Relaxed structures: amorphous SiO2/HfO2 with an oxide layer of 75% W and 25% Zr

Each slab has the added oxide between SiO2 below and HfO2 above. Learned potentials melted, quenched and relaxed it. DFT then relaxed only its middle, for up to 12 steps.

A slab (Hf24O118Si24W6Zr2), relaxed in r2SCAN:
174
Lattice="10.5 0 0 0 10.5 0 0 0 30" pbc="T T F"
O 3.696 0.195 5.085
O 1.957 2.213 5.122
O 0.95 10.071 5.171
O 6.264 9.827 5.285
Si 2.177 0.62 5.545
O 9.173 5.46 5.548
O 7.103 7.134 5.458
O 8.821 9.131 5.468
O 6.562 4.452 5.553
O 1.336 4.87 5.638
O 0.394 7.495 5.799
Si 5.102 0.3 5.941
O 3.919 3.954 5.897
Si 7.304 8.705 5.913
Si 2.313 3.588 5.989
Si 7.601 5.665 5.995
Si 10.387 9.056 5.955
O 5.554 1.892 6.061
Si 0.138 5.901 6.149
Si 5.445 3.518 6.355
O 2.238 0.575 7.153
O 4.855 10.169 7.425
O 2.057 3.175 7.536
O 6.982 8.707 7.526
O 10.259 9.547 7.498
O 7.612 5.646 7.617
O 0.058 5.784 7.764
O 5.776 3.847 7.945
Si 1.889 1.726 8.22
O 4.657 7.613 8.33
Si 5.565 8.991 8.291
O 0.335 1.472 8.617
Si 6.919 4.729 8.749
Si 10.296 10.442 8.827
O 3.027 1.561 9.321
Si 0.243 5.886 9.357
O 8.802 10.379 9.522
O 3.555 5.524 9.555
O 6.134 5.858 9.636
Si 4.716 6.65 9.67
O 6.223 9.432 9.719
O 7.56 3.871 9.923
O 0.8 9.716 9.909
O 1.006 4.567 10.014
O 9.313 6.243 10.009
O 1.392 6.879 10.024
O 3.546 9.452 10.443
Si 2.253 5.537 10.527
Si 7.647 9.707 10.463
Si 3.278 1.619 10.9
Si 2.026 9.728 10.964
O 4.648 7.336 11.136
O 8.194 8.318 11.143
O 4.837 1.392 11.299
O 3.019 3.146 11.31
Si 6.906 4.357 11.357
Si 8.689 6.81 11.386
O 2.123 0.741 11.614
O 7.223 0.215 11.681
O 5.345 4.37 11.751
O 7.534 5.759 11.86
Si 3.909 8.563 11.964
O 2.818 5.419 12.069
O 7.549 3.071 12.177
O 2.218 8.661 12.196
Si 5.756 0.53 12.311
Si 3.826 4.135 12.274
O 9.726 6.649 12.659
O 4.962 9.673 12.651
O 3.942 7.699 13.605
O 6.01 1.517 13.671
O 3.977 3.417 13.724
W 7.69 2.943 13.999
O 8.743 4.472 14.021
Si 9.22 6.039 14.065
O 8.71 1.732 14.605
O 8.025 7.026 14.594
W 4.618 2.297 15.119
O 3.479 1.018 15.186
O 6.451 3.631 15.157
O 10.293 6.004 15.274
O 3.104 5.879 15.376
W 3.773 7.558 15.38
O 5.523 8.282 15.656
O 2.554 8.896 15.726
W 7.309 7.538 16.228
O 7.713 9.363 16.15
O 5.896 1.567 16.396
O 4.051 3.478 16.352
O 6.343 5.992 16.426
O 0.869 3.983 16.714
O 8.583 4.382 16.998
W 10.185 5.233 16.994
O 1.36 0.932 17.129
O 8.748 7.007 17.233
Zr 6.249 10.252 17.184
Zr 6.348 4.132 17.307
O 3.954 7.098 17.316
W 2.479 10.088 17.292
Hf 2.906 5.06 17.366
O 4.302 10.051 17.402
O 1.208 6.35 17.504
O 6.587 8.076 18.195
O 4.734 4.823 18.289
O 1.837 8.798 18.291
O 2.429 3.58 18.794
O 6.86 3.05 18.901
O 6.931 0.329 18.965
O 9.954 5.644 19.029
O 2.788 0.558 19.097
O 6.783 5.663 19.131
Hf 4.986 6.832 19.066
O 9.975 3.037 19.169
O 10.017 0.565 19.256
Hf 1.232 1.944 19.386
O 2.972 6.121 19.384
Hf 8.277 7.075 19.424
O 9.95 8.225 19.383
Hf 1.134 7.088 19.478
Hf 8.37 1.854 19.603
O 4.704 8.643 20.148
Hf 3.072 4.414 20.646
Hf 6.402 4.31 20.711
O 7.872 8.516 20.735
Hf 10.095 9.731 20.709
Hf 6.394 9.843 20.703
Hf 3.087 9.889 20.714
O 4.704 3.332 20.83
Hf 10.01 4.4 20.751
O 1.482 8.603 20.835
O 1.311 3.269 20.984
O 4.922 5.888 21.042
O 1.26 0.624 21.141
O 8.235 3.263 21.054
O 1.094 5.848 21.124
O 8.419 5.877 21.125
O 4.766 0.485 21.229
O 8.242 0.555 21.182
O 3.02 4.699 22.812
O 6.521 4.699 22.809
O 10.017 4.698 22.811
O 3.012 9.948 22.812
O 6.517 9.949 22.812
O 10.015 9.948 22.813
O 3.021 1.976 23.012
O 6.522 1.977 23.009
O 10.02 1.976 23.011
O 3.02 7.228 23.007
O 6.518 7.226 23.004
O 10.02 7.226 23.007
Hf 1.269 0.864 23.298
Hf 4.772 0.866 23.297
Hf 8.27 0.864 23.299
Hf 1.27 6.115 23.294
Hf 4.769 6.115 23.292
Hf 8.269 6.114 23.291
Hf 3.021 3.45 24.399
Hf 6.522 3.454 24.397
Hf 10.02 3.45 24.399
Hf 3.018 8.702 24.397
Hf 6.518 8.699 24.396
Hf 10.018 8.701 24.397
O 1.269 2.304 24.826
O 4.773 2.307 24.823
O 8.271 2.307 24.823
O 1.27 4.746 24.767
O 4.772 4.747 24.766
O 8.269 4.75 24.77
O 1.268 7.555 24.819
O 4.769 7.555 24.82
O 8.267 7.556 24.816
O 1.267 9.996 24.771
O 4.766 9.997 24.769
O 8.268 9.997 24.773

A slab (Hf24O118Si24W6Zr2), relaxed in r2SCAN:
174
Lattice="10.5 0 0 0 10.5 0 0 0 31" pbc="T T F"
O 8.274 3.358 5.479
O 6.327 1.685 5.56
O 5.627 4.313 5.794
O 10.084 5.055 5.888
O 4.597 10.316 5.92
O 1.891 0.118 6.019
Si 6.782 3.162 6.05
O 0.167 2.249 6.193
Si 9.652 3.538 6.334
O 1.067 7.062 6.341
O 9.786 10.264 6.319
O 9.02 7.674 6.36
O 7.184 9.766 6.422
Si 5.993 0.391 6.488
O 3.303 5.57 6.635
O 3.271 8.268 6.56
Si 3.222 9.884 6.64
Si 0.534 0.724 6.722
Si 10.114 6.482 6.698
Si 8.67 9.215 6.85
Si 4.653 4.762 7.06
Si 2.508 6.942 7.052
O 6.888 3.154 7.679
O 4.352 3.371 7.896
O 9.363 3.619 7.918
O 5.704 0.952 8.012
O 5.41 5.811 8.025
O 3.261 10.345 8.192
O 9.987 6.098 8.29
O 0.81 0.624 8.352
Si 5.638 2.513 8.485
O 8.748 9.251 8.472
O 2.224 7.022 8.645
Si 9.175 4.836 8.956
O 6.569 7.898 8.97
Si 2.168 0.381 9.242
O 7.698 5.417 9.22
Si 6.348 6.304 9.225
Si 7.709 8.856 9.619
O 2.509 1.733 10.07
O 5.759 2.75 10.056
Si 2.02 6.845 10.225
O 9.864 4.285 10.289
O 7.153 10.227 10.269
O 2.211 9.775 10.443
O 1.868 5.261 10.558
O 5.638 6.061 10.654
O 8.335 7.954 10.81
O 3.316 7.531 10.924
O 0.705 7.485 10.994
O 4.819 9.757 11.222
Si 0.605 4.51 11.28
Si 3.361 9.08 11.376
Si 2.462 2.173 11.646
Si 6.295 10.301 11.646
Si 5.501 2.743 11.659
O 1.202 3.149 11.852
O 3.913 2.805 11.961
O 6.168 1.336 12.155
Si 5.846 5.719 12.221
O 6.113 4.101 12.337
Si 7.975 7.928 12.398
O 10.469 5.414 12.468
Si 0.261 7.005 12.497
O 2.154 1.01 12.717
O 7.075 9.277 12.68
O 7.116 6.593 12.763
O 4.508 6.179 13.042
O 3.072 9.16 12.981
O 9.472 7.809 13.071
O 1.641 7.058 13.398
Si 2.751 0.009 13.832
O 2.722 4.626 14.289
W 3.061 6.279 14.302
O 4.101 0.666 14.453
O 6.385 1.711 14.956
O 1.794 10.156 15.086
O 1.063 2.107 15.497
O 9.084 3.728 15.531
O 4.721 6.787 15.52
O 5.776 9.37 15.636
O 8.767 10.019 15.587
W 5.289 0.466 15.934
O 2.285 6.674 15.908
Zr 7.259 2.827 16.329
O 6.481 4.873 16.33
W 10.477 3.082 16.491
Zr 1.72 0.49 16.869
O 5.115 2.511 16.966
O 0.769 4.609 16.99
W 5.345 6.056 17.021
O 3.746 0.231 17.067
O 9.05 1.908 17.095
O 6.874 0.723 17.178
W 8.69 10.371 17.243
O 4.058 4.804 17.501
O 0.058 10.141 17.613
Hf 2.128 5.968 17.781
O 8.035 8.877 17.973
O 0.848 2.177 18.054
O 6.398 6.981 18.155
O 3.774 7.235 18.193
O 7.038 3.24 18.352
O 0.818 7.236 18.394
W 4.884 3.068 18.672
O 3.214 2.634 18.85
O 8.518 0.763 19.445
O 5.356 4.607 19.614
O 1.923 4.786 19.57
O 5.733 9.571 19.64
O 2.236 9.652 19.648
Hf 7.28 8.117 19.735
Hf 3.998 8.431 19.755
O 9.52 3.685 19.933
O 5.593 1.888 19.997
Hf 7.833 2.535 19.996
Hf 1.165 2.871 19.963
Hf 0.683 8.171 20.07
O 9.259 8.754 20.16
O 7.816 6.354 20.633
O 5.402 7.284 20.738
O 2.61 7.37 20.815
O 0.269 1.231 20.881
O 2.627 2.072 21.091
O 0.239 6.548 21.201
Hf 5.888 0.236 21.314
Hf 9.3 5.159 21.319
Hf 5.848 5.452 21.318
Hf 9.181 10.495 21.253
Hf 2.125 0.259 21.399
Hf 2.191 5.532 21.411
O 7.584 1.359 21.69
O 7.339 9.31 21.724
O 4.024 9.798 21.721
O 0.654 4.09 21.845
O 7.465 4.094 21.759
O 3.997 4.675 21.861
O 0.537 9.425 21.874
O 2.244 0.127 23.48
O 5.745 0.131 23.481
O 9.236 0.131 23.481
O 2.244 5.378 23.484
O 5.746 5.382 23.486
O 9.237 5.383 23.486
O 2.248 2.852 23.675
O 5.749 2.854 23.681
O 9.247 2.855 23.679
O 2.247 8.101 23.677
O 5.747 8.103 23.681
O 9.246 8.104 23.679
Hf 0.497 3.967 23.967
Hf 3.997 3.967 23.966
Hf 7.497 3.972 23.97
Hf 0.497 9.215 23.963
Hf 3.999 9.216 23.964
Hf 7.496 9.221 23.967
Hf 2.247 1.38 25.062
Hf 5.748 1.381 25.066
Hf 9.246 1.382 25.065
Hf 2.247 6.63 25.067
Hf 5.748 6.631 25.071
Hf 9.245 6.633 25.07
O 0.494 0.086 25.432
O 3.996 0.085 25.435
O 7.495 0.087 25.442
O 0.496 5.337 25.438
O 3.997 5.336 25.44
O 7.495 5.338 25.448
O 0.498 2.527 25.492
O 3.997 2.526 25.492
O 7.498 2.529 25.493
O 0.498 7.779 25.492
O 3.996 7.779 25.494
O 7.498 7.78 25.495

A slab (Hf24O118Si24W6Zr2), relaxed in r2SCAN:
174
Lattice="10.5 0 0 0 10.5 0 0 0 31" pbc="T T F"
O 10.432 10.447 5.348
O 2.629 0.649 5.449
O 0.204 5.222 5.446
O 7.85 9.579 5.471
O 0.784 2.546 5.627
O 2.8 4.302 5.566
O 8.093 5.905 5.637
O 5.471 4.987 5.678
O 6.049 7.687 5.831
O 9.876 7.841 5.8
O 5.212 10.276 5.845
Si 1.084 0.961 5.93
Si 1.238 4.073 6.027
Si 9.383 9.387 6.041
Si 6.55 6.152 6.144
Si 9.622 6.257 6.147
O 4.524 2.376 6.161
Si 6.425 9.243 6.229
Si 4.026 0.804 6.318
Si 4.257 4.004 6.261
O 1.032 0.646 7.517
O 1.184 4.244 7.639
O 9.28 9.691 7.646
O 6.723 6.075 7.739
O 4.113 4.438 7.818
O 9.85 6.064 7.765
O 6.734 9.429 7.831
O 3.598 0.367 7.851
Si 2.177 0.593 8.64
Si 8.024 10.09 8.595
O 7.815 1.216 8.685
Si 0.467 5.274 8.659
O 5.628 2.714 8.965
Si 4.736 4.041 9.247
O 2.029 2.054 9.271
Si 6.479 6.39 9.313
O 1.564 6.254 9.365
O 5.411 7.607 9.471
O 2.081 9.871 9.682
Si 6.826 1.964 9.779
O 10.329 4.419 9.898
O 5.74 5.096 9.914
O 8.133 9.587 10.081
O 3.517 3.921 10.304
O 7.73 6.672 10.392
Si 2.626 2.626 10.644
O 7.735 3.051 10.577
Si 1.912 6.582 10.93
Si 4.753 7.886 10.931
O 6.294 0.974 11.003
O 0.008 10.175 11.029
O 3.609 1.488 11.15
O 4.34 9.425 11.087
Si 1.435 9.515 11.125
O 3.503 6.858 11.152
O 1.197 7.958 11.34
Si 0.302 4.153 11.441
Si 8.976 10.044 11.377
O 1.369 2.94 11.592
O 8.816 1.062 11.921
O 1.161 5.475 11.868
Si 7.56 7.329 11.893
Si 3.774 0.14 11.991
Si 8.32 2.619 12.03
O 5.972 7.699 11.99
O 8.628 8.644 12.172
O 9.504 3.692 12.331
O 2.277 10.141 12.378
Si 6.328 0.927 12.684
O 4.801 0.586 13.15
O 7.034 2.39 13.058
O 7.825 6.8 13.402
O 7.122 10.23 13.415
O 3.855 3.335 13.58
Zr 7.852 8.639 14.36
O 1.382 3.606 14.835
O 3.94 7.879 14.821
O 9.656 9.44 14.887
O 8.993 2.624 15.074
W 3.162 3.252 15.13
O 6.701 4.298 15.476
O 3.413 1.494 15.614
O 6.484 1.288 15.924
O 6.753 8.816 15.962
W 7.45 2.813 16.058
O 4.085 4.45 16.11
Zr 0.107 3.035 16.319
O 1.965 9.369 16.313
W 3.367 8.102 16.402
O 0.45 0.903 16.461
O 2.213 6.728 16.724
O 9.491 7.773 16.702
W 10.058 9.78 16.661
O 10.067 4.994 16.751
Hf 2.583 0.663 17.241
O 4.283 9.71 17.195
O 8.52 10.368 17.243
O 1.947 2.79 17.288
O 7.546 6.039 17.346
Hf 6.28 10.217 17.284
Hf 5.603 5.176 17.39
O 8.751 2.796 17.506
O 4.477 6.948 17.609
O 6.368 3.286 17.673
W 9.303 6.295 17.726
O 0.246 9.358 18.304
O 0.479 6.664 18.612
O 3.871 1.438 18.667
Hf 2.603 6.192 18.69
O 3.919 4.509 18.761
O 6.57 1.009 18.911
O 6.567 8.754 18.89
O 1.269 1.161 19.143
Hf 7.624 3.346 19.295
O 1.454 4.561 19.336
O 2.37 8.136 19.339
Hf 2.492 2.821 19.359
O 9.026 4.94 19.363
O 6.352 5.091 19.388
O 8.904 7.565 19.408
Hf 0.335 8.23 19.985
Hf 5.205 1.265 20.33
O 9.258 2.548 20.345
W 7.589 8.598 20.306
O 3.842 6.443 20.543
Hf 10.466 0.986 20.625
O 9.274 9.7 20.554
O 4.285 10.04 20.62
Hf 4.908 4.625 20.653
Hf 10.492 4.552 20.654
O 6.368 2.971 20.82
O 3.85 2.877 20.866
Hf 3.424 8.419 21.029
O 1.155 2.801 21.157
O 0.799 6.458 21.166
O 1.35 9.711 21.205
O 6.831 10.063 21.226
O 7.019 7.204 21.286
O 4.944 8.283 22.616
O 5.112 5.019 22.713
O 10.385 1.049 22.798
O 10.411 4.623 22.766
O 2.402 8.203 22.907
O 10.439 8.155 22.943
O 5.214 1.238 22.964
O 2.48 4.741 22.966
O 2.419 1.085 23.052
Hf 1.579 2.949 23.194
Hf 1.373 6.404 23.212
Hf 6.406 9.898 23.2
O 7.674 4.442 23.256
Hf 1.291 9.9 23.276
Hf 6.615 6.268 23.383
O 7.65 8.294 23.427
O 7.725 0.809 23.852
Hf 6.526 2.747 24.342
Hf 3.889 8.176 24.321
Hf 9.253 4.627 24.44
Hf 4.009 4.877 24.475
Hf 9.311 7.969 24.477
Hf 3.941 0.99 24.573
Hf 9.486 1.29 24.573
O 3.165 2.954 24.644
O 0.25 2.953 24.719
O 0.059 6.379 24.782
O 2.746 6.494 24.81
O 5.238 6.706 24.757
O 5.184 9.713 24.769
O 8.119 6.319 24.9
O 2.635 9.836 24.883
O 10.158 9.864 24.925
O 8.337 2.899 25.282
O 5.697 4.232 25.261
O 5.467 1.68 25.581

A slab (Hf24O118Si24W6Zr2), relaxed in r2SCAN:
174
Lattice="10.5 0 0 0 10.5 0 0 0 31" pbc="T T F"
O 8.019 7.15 5.456
O 6.321 9.27 5.561
O 5.318 6.712 5.708
O 4.869 4.063 5.849
O 8.17 0.663 5.911
Si 6.573 7.713 6.034
O 5.598 1.404 6.083
O 0.346 6.641 6.103
Si 6.651 0.181 6.348
O 3.066 2.214 6.261
Si 4.449 5.534 6.449
O 2.818 5.676 6.355
O 0.367 1.914 6.5
Si 9.285 6.987 6.495
Si 4.62 2.615 6.581
O 8.524 3.012 6.681
Si 9.27 1.555 6.777
O 1.88 10.378 6.827
Si 1.857 1.486 7.058
Si 1.638 6.504 7.105
O 9.398 8.479 7.147
O 8.886 5.684 7.377
O 2.342 7.92 7.425
O 6.735 7.722 7.654
Si 8.494 4.187 7.793
O 6.513 10.289 7.946
O 4.791 5.529 8.044
O 9.37 0.597 8.1
Si 1.972 9.331 8.06
O 4.869 2.918 8.183
Si 9.541 9.507 8.403
O 7.057 4.287 8.493
O 2.27 1.735 8.646
O 1.124 5.967 8.572
O 9.59 3.572 8.821
Si 5.484 4.293 8.838
Si 6.81 8.898 8.764
O 0.569 9.319 8.896
O 3.149 9.835 9.052
O 8.334 8.997 9.342
Si 2.885 0.774 9.768
Si 0.963 5.844 10.148
O 5.884 8.68 10.088
Si 10.154 3.987 10.277
O 1.286 4.233 10.399
O 5.316 4.325 10.433
O 4.22 1.286 10.484
O 9.853 5.596 10.511
O 1.745 0.614 10.917
O 1.627 7.038 10.969
O 9.072 0.323 11.079
O 9.697 2.998 11.458
Si 6.011 8.843 11.717
Si 4.684 1.156 12.039
Si 5.595 4.131 12.027
O 10.151 8.431 12.125
O 7.527 8.563 12.14
O 5.667 10.378 12.146
W 9.605 1.361 12.296
Si 1.124 7.819 12.311
Si 2.005 0.149 12.449
O 5.311 2.578 12.447
O 7.094 4.495 12.503
O 5.06 7.785 12.525
O 2.141 9.05 12.594
O 4.618 5.176 12.804
O 3.374 0.821 12.961
O 0.611 0.646 13.145
Si 8.822 8.427 13.076
O 8.294 1.5 13.429
O 1.167 6.758 13.512
Si 4.832 6.576 13.607
O 1.755 2.975 13.819
O 8.804 6.978 13.766
Zr 8.086 5.249 14.075
O 9.864 4.267 14.205
O 8.894 9.585 14.188
O 6.123 6.461 14.617
O 3.536 6.781 14.551
Si 1.968 6.585 14.908
W 0.751 3.466 15.09
Zr 8.699 0.598 15.497
O 10.227 1.979 15.455
O 7.474 2.422 15.634
O 1.573 5.155 15.559
O 1.511 7.739 15.942
O 7.868 5.264 16.06
O 5.654 4.718 16.698
W 6.412 6.55 16.713
O 1.632 2.87 16.821
O 5.125 7.913 16.819
O 7.822 7.681 16.891
O 10.037 10.034 16.883
O 7.464 10.414 16.88
W 7.076 3.47 17.022
Hf 1.165 8.942 17.393
O 2.78 10.091 17.414
O 8.522 3.665 17.935
O 6.188 2.314 18.114
Hf 8.511 9.238 18.089
Hf 4.266 9.116 18.19
O 6.356 6.25 18.473
W 1.907 2.735 18.587
O 10.321 8.21 18.717
O 2.656 7.918 18.79
O 3.567 3.02 18.868
O 1.05 4.07 19.391
O 1.323 1.241 19.516
O 4.979 10.422 19.585
O 8.052 10.488 19.68
O 7.965 8.003 19.762
Hf 6.508 1.42 19.892
O 4.785 7.985 19.922
O 4.405 5.598 20.174
O 8.269 5.553 20.228
O 1.322 6.391 20.288
Hf 9.765 6.974 20.284
W 3.1 6.946 20.424
O 7.899 2.608 20.546
Hf 6.481 6.66 20.46
O 5.288 2.495 21.006
Hf 1.177 4.509 21.491
Hf 8.212 9.496 21.511
Hf 4.753 9.587 21.522
Hf 1.161 1.287 21.553
O 2.563 3.022 21.595
O 10.359 2.995 21.63
Hf 4.425 4.019 21.609
Hf 8.447 4.07 21.586
O 3.116 8.135 21.715
O 9.677 8.185 21.713
O 6.432 8.227 21.784
O 6.429 0.27 21.92
O 6.381 5.167 21.936
O 2.969 0.309 21.978
O 9.934 0.345 21.995
O 9.991 5.541 22.005
O 2.902 5.598 22.034
O 1.181 4.309 23.672
O 4.676 4.311 23.674
O 8.186 4.313 23.674
O 1.176 9.56 23.667
O 4.686 9.562 23.668
O 8.181 9.563 23.667
O 1.185 1.589 23.855
O 4.679 1.589 23.86
O 8.182 1.589 23.86
O 1.182 6.835 23.865
O 4.681 6.837 23.862
O 8.179 6.838 23.863
Hf 2.931 0.471 24.146
Hf 6.431 0.472 24.148
Hf 9.933 0.47 24.147
Hf 2.931 5.718 24.157
Hf 6.43 5.721 24.154
Hf 9.93 5.719 24.157
Hf 1.183 3.053 25.253
Hf 4.68 3.054 25.255
Hf 8.184 3.054 25.253
Hf 1.181 8.305 25.251
Hf 4.682 8.306 25.251
Hf 8.181 8.309 25.252
O 2.927 4.345 25.631
O 6.431 4.348 25.625
O 9.935 4.347 25.631
O 2.929 9.595 25.614
O 6.433 9.601 25.623
O 9.93 9.599 25.622
O 2.931 1.901 25.68
O 6.431 1.907 25.676
O 9.935 1.904 25.674
O 2.933 7.155 25.683
O 6.429 7.158 25.68
O 9.929 7.157 25.68

A slab (Hf24O118Si24W6Zr2), relaxed in r2SCAN:
174
Lattice="10.5 0 0 0 10.5 0 0 0 31" pbc="T T F"
O 5.676 0.878 5.441
O 5.989 3.707 5.574
O 4.788 8.552 5.657
O 7.83 5.786 5.849
O 5.156 6.067 6.204
Si 5.959 2.256 6.324
Si 6.423 5.077 6.35
O -0.001 6.681 6.296
O 2.629 6.923 6.336
Si 5.198 10.013 6.26
Si 4.192 7.309 6.563
O 2.158 2.069 6.718
O 1.403 4.589 6.713
Si 8.938 6.659 6.704
O 8.448 8.192 6.697
O 8.978 0.225 6.932
O 7.445 2.252 6.947
O 3.774 10.405 6.93
Si 1.363 6.176 7.036
O 10.113 2.678 7.239
O 6.44 9.789 7.282
O 4.737 2.256 7.424
Si 1.163 3.161 7.399
Si 3.377 1.341 7.513
Si 8.837 1.728 7.544
Si 8.029 9.513 7.489
O 6.666 4.734 7.944
O 8.926 6.031 8.214
O 4.245 7.67 8.161
O 1.363 6.406 8.664
O 6.693 7.176 8.785
Si 7.486 5.762 8.898
O 2.813 1.052 9.011
O 1.645 3.34 8.955
O 8.263 9.516 9.1
O 8.643 1.626 9.152
Si 5.213 7.354 9.401
Si 2.196 2.206 9.981
Si 8.323 0.312 10.102
Si 1.202 6.192 10.22
O 5.159 8.73 10.271
O 7.689 5.426 10.456
O 5.017 6.136 10.469
O 2.645 5.94 10.83
O 6.912 0.114 10.902
O 0.976 1.694 10.857
O 3.355 2.784 10.929
O 0.266 5.067 10.998
O 0.477 7.423 11.065
O 9.385 0.313 11.31
Si 6.289 9.184 11.337
O 7.343 7.938 11.447
Si 3.953 5.968 11.72
Si 7.555 6.37 11.787
Si 0.113 1.053 12.043
Si 10.461 6.259 12.123
Si 3.802 2.937 12.471
O 8.947 6.245 12.605
O 5.363 2.588 12.711
O 3.962 4.624 12.677
O 3.967 7.239 12.718
O 6.426 5.76 12.761
O 5.626 9.33 12.807
O 0.968 0.01 12.9
O 10.185 2.221 13.115
O 0.937 6.211 13.412
O 2.857 2.174 13.527
Si 4.535 8.459 13.601
Zr 6.178 4.034 13.79
O 7.894 3.183 13.867
O 3.417 9.445 14.143
Si 9.394 2.909 14.336
Zr 2.128 0.332 14.442
O 8.029 8.036 14.526
O 10.086 4.211 14.963
O 5.214 7.802 14.969
Hf 0.783 5.75 15.255
O 4.945 3.452 15.385
O 7.002 5.447 15.384
W 6.895 7.22 15.493
O 9.303 1.785 15.578
O 0.967 9.739 15.684
O 2.247 4.338 15.816
O 10.257 7.269 16.002
O 2.87 1.456 16.146
O 6.804 0.49 16.23
O 2.394 6.894 16.183
W 3.454 3.124 16.303
Si 0.107 8.742 16.593
W 8.39 0.751 16.784
O 9.179 9.606 16.885
O 7.3 7.417 17.244
O 4.927 5.957 17.294
W 3.474 6.948 17.592
O 0.798 2.848 17.837
O 7.208 3.781 17.802
O 3.874 3.4 17.999
O 4.104 8.548 18.034
O 0.731 8.509 18.068
Hf 6.83 5.592 18.241
O 8.278 1.469 18.4
O 2.837 6.41 19.166
W 0.958 2.485 19.504
O 0.442 0.638 19.62
O 2.713 1.644 19.646
O 8.37 5.157 19.59
Hf 7.643 3.109 19.675
O 5.812 2.081 19.814
O 5.715 4.655 19.78
O 6.194 7.235 19.823
O 9.032 7.543 19.909
O 6.071 9.687 19.933
Hf 0.347 8.849 19.96
O 9.707 2.868 20.15
Hf 4.117 3.162 20.133
O 2.062 4.015 20.073
Hf 4.24 8.552 20.193
O 2.4 9.305 20.163
O 8.929 9.871 20.162
W 7.57 8.551 20.54
O 0.731 7.054 20.931
Hf 2.18 5.69 21.315
Hf 9.274 5.852 21.307
Hf 2.392 0.521 21.401
Hf 5.897 0.768 21.394
Hf 9.654 0.997 21.43
O 7.732 1.708 21.381
Hf 5.822 5.832 21.439
O 4.046 7.02 21.422
O 4.116 1.803 21.677
O 0.941 1.933 21.705
O 4.101 4.531 21.779
O 4.248 9.805 21.816
O 7.552 4.587 21.862
O 0.441 4.783 21.918
O 7.588 7.195 21.851
O 0.522 9.849 21.886
O 7.361 9.681 21.984
O 2.329 0.481 23.527
O 5.829 0.485 23.527
O 9.321 0.486 23.528
O 2.33 5.731 23.526
O 5.827 5.734 23.526
O 9.321 5.735 23.527
O 2.333 3.205 23.718
O 5.834 3.208 23.724
O 9.333 3.209 23.724
O 2.334 8.456 23.719
O 5.834 8.458 23.724
O 9.332 8.46 23.724
Hf 0.583 4.322 24.01
Hf 4.083 4.323 24.011
Hf 7.582 4.325 24.013
Hf 0.584 9.572 24.011
Hf 4.085 9.572 24.012
Hf 7.582 9.575 24.015
Hf 2.333 1.736 25.11
Hf 5.833 1.737 25.113
Hf 9.332 1.739 25.113
Hf 2.334 6.985 25.109
Hf 5.834 6.985 25.112
Hf 9.332 6.988 25.112
O 0.58 0.443 25.48
O 4.084 0.442 25.483
O 7.578 0.446 25.488
O 0.586 2.884 25.537
O 4.081 2.884 25.538
O 7.584 2.887 25.539
O 0.58 5.692 25.478
O 4.083 5.691 25.482
O 7.578 5.695 25.485
O 0.586 8.133 25.536
O 4.083 8.133 25.538
O 7.585 8.136 25.54
